Relaxed crystal structures

Hf2Ga2N (P63/mmc), relaxed in r2SCAN:
{"group": "P6_3/mmc", "cell": {"a": 3.184, "c": 18.854}, "sites": [["Hf", "4f", "1/3", "2/3", 0.0673], ["Ga", "4f", "1/3", "2/3", 0.6848], ["N", "2a", 0, 0, 0]]}

Hf4GaBi2N2 (P63/mmc), relaxed in r2SCAN:
{"group": "P6_3/mmc", "cell": {"a": 3.286, "c": 36.194}, "sites": [["Bi", "4f", "1/3", "2/3", 0.0538], ["Hf", "4f", "2/3", "1/3", 0.1222], ["N", "4e", 0, 0, 0.156], ["Hf", "4f", "1/3", "2/3", 0.1903], ["Ga", "2d", "2/3", "1/3", 0.25]]}

Hf4GaPb2N2 (P63/mmc), relaxed in r2SCAN:
{"group": "P6_3/mmc", "cell": {"a": 3.259, "c": 36.715}, "sites": [["Pb", "4f", "1/3", "2/3", 0.0514], ["Hf", "4f", "2/3", "1/3", 0.1236], ["N", "4e", 0, 0, 0.1571], ["Hf", "4f", "1/3", "2/3", 0.1911], ["Ga", "2d", "2/3", "1/3", 0.25]]}

Hf4GaSn2N2 (P63/mmc), relaxed in r2SCAN:
{"group": "P6_3/mmc", "cell": {"a": 3.228, "c": 35.878}, "sites": [["Sn", "4f", "1/3", "2/3", 0.0483], ["Hf", "4f", "2/3", "1/3", 0.1195], ["N", "4e", 0, 0, 0.1542], ["Hf", "4f", "1/3", "2/3", 0.1893], ["Ga", "2d", "2/3", "1/3", 0.25]]}

Hf4GaSn2N2 (P-6m2), relaxed in r2SCAN:
{"group": "P-6m2", "cell": {"a": 3.239, "c": 17.004}, "sites": [["Ga", "1e", "2/3", "1/3", 0], ["Hf", "2h", "1/3", "2/3", 0.1286], ["N", "2g", 0, 0, 0.201], ["Hf", "2i", "2/3", "1/3", 0.2765], ["Sn", "2h", "1/3", "2/3", 0.415]]}

Hf4GaPb2N2 (P-6m2), relaxed in r2SCAN:
{"group": "P-6m2", "cell": {"a": 3.256, "c": 18.671}, "sites": [["Ga", "1e", "2/3", "1/3", 0], ["Hf", "2h", "1/3", "2/3", 0.1158], ["N", "2g", 0, 0, 0.1828], ["Hf", "2i", "2/3", "1/3", 0.2487], ["Pb", "2h", "1/3", "2/3", 0.391]]}

Hf4Tl2GaN2 (P-6m2), relaxed in r2SCAN:
{"group": "P-6m2", "cell": {"a": 3.246, "c": 17.236}, "sites": [["Ga", "1e", "2/3", "1/3", 0], ["Hf", "2h", "1/3", "2/3", 0.1267], ["N", "2g", 0, 0, 0.1988], ["Hf", "2i", "2/3", "1/3", 0.2709], ["Tl", "2h", "1/3", "2/3", 0.4152]]}

GaHf2NTe2 (P-3m1), relaxed in r2SCAN:
{"group": "P-3m1", "cell": {"a": 3.523, "c": 12.048}, "sites": [["N", "1a", 0, 0, 0], ["Hf", "2d", "1/3", "2/3", 0.0949], ["Te", "2d", "2/3", "1/3", 0.2627], ["Ga", "1b", 0, 0, 0.5]]}

Hf4CdGaBi2N2 (P63/mmc), relaxed in r2SCAN:
{"group": "P6_3/mmc", "cell": {"a": 3.276, "c": 42.156}, "sites": [["Cd", "2a", 0, 0, 0], ["Bi", "4f", "1/3", "2/3", 0.0811], ["Hf", "4f", "2/3", "1/3", 0.14], ["N", "4e", 0, 0, 0.1693], ["Hf", "4f", "1/3", "2/3", 0.1987], ["Ga", "2d", "2/3", "1/3", 0.25]]}

NaHf4GaPb2N2 (P63/mmc), relaxed in r2SCAN:
{"group": "P6_3/mmc", "cell": {"a": 3.287, "c": 39.07}, "sites": [["Na", "2a", 0, 0, 0], ["Pb", "4f", "1/3", "2/3", 0.0677], ["Hf", "4f", "2/3", "1/3", 0.1316], ["N", "4e", 0, 0, 0.163], ["Hf", "4f", "1/3", "2/3", 0.1947], ["Ga", "2d", "2/3", "1/3", 0.25]]}

Hf4TlGaPbN2 (Pmn21), relaxed in r2SCAN:
{"group": "Pmn2_1", "cell": {"a": 3.251, "b": 17.421, "c": 5.626}, "sites": [["Ga", "2a", 0, 0, 0.6667], ["Hf", "2a", 0, 0.1246, 0.3332], ["Hf", "2a", 0, 0.8754, 0.333], ["N", "2a", 0, 0.1952, -0.0002], ["N", "2a", 0, 0.8046, -0.0003], ["Hf", "2a", 0, 0.268, 0.6669], ["Hf", "2a", 0, 0.7325, 0.6658], ["Tl", "2a", 0, 0.4092, 0.3305], ["Pb", "2a", 0, 0.5859, 0.3315]]}

Hf4TlGaPbN2 (P3m1), relaxed in r2SCAN:
{"group": "P3m1", "cell": {"a": 3.26, "c": 17.175}, "sites": [["Pb", "1c", "2/3", "1/3", 0], ["Hf", "1b", "1/3", "2/3", 0.1433], ["Hf", "1b", "1/3", "2/3", 0.8564], ["N", "1a", 0, 0, 0.2181], ["N", "1a", 0, 0, 0.7823], ["Hf", "1c", "2/3", "1/3", 0.2886], ["Hf", "1c", "2/3", "1/3", 0.7132], ["Ga", "1b", "1/3", "2/3", 0.4147], ["Tl", "1b", "1/3", "2/3", 0.5689]]}

Hf4TlGaPbN2 (P3m1), relaxed in r2SCAN:
{"group": "P3m1", "cell": {"a": 3.223, "c": 17.764}, "sites": [["Ga", "1c", "2/3", "1/3", 0], ["Hf", "1b", "1/3", "2/3", 0.1228], ["N", "1a", 0, 0, 0.1969], ["Hf", "1c", "2/3", "1/3", 0.2687], ["N", "1b", "1/3", "2/3", 0.3401], ["Hf", "1a", 0, 0, 0.4161], ["Pb", "1c", "2/3", "1/3", 0.5589], ["Tl", "1c", "2/3", "1/3", 0.7337], ["Hf", "1b", "1/3", "2/3", 0.8754]]}

Hf4TlGaPbN2 (P3m1), relaxed in r2SCAN:
{"group": "P3m1", "cell": {"a": 3.252, "c": 17.445}, "sites": [["Ga", "1c", "2/3", "1/3", 0], ["Hf", "1b", "1/3", "2/3", 0.1243], ["Hf", "1b", "1/3", "2/3", 0.876], ["N", "1a", 0, 0, 0.195], ["N", "1a", 0, 0, 0.8054], ["Hf", "1c", "2/3", "1/3", 0.2666], ["Hf", "1c", "2/3", "1/3", 0.733], ["Tl", "1b", "1/3", "2/3", 0.4091], ["Pb", "1b", "1/3", "2/3", 0.5874]]}
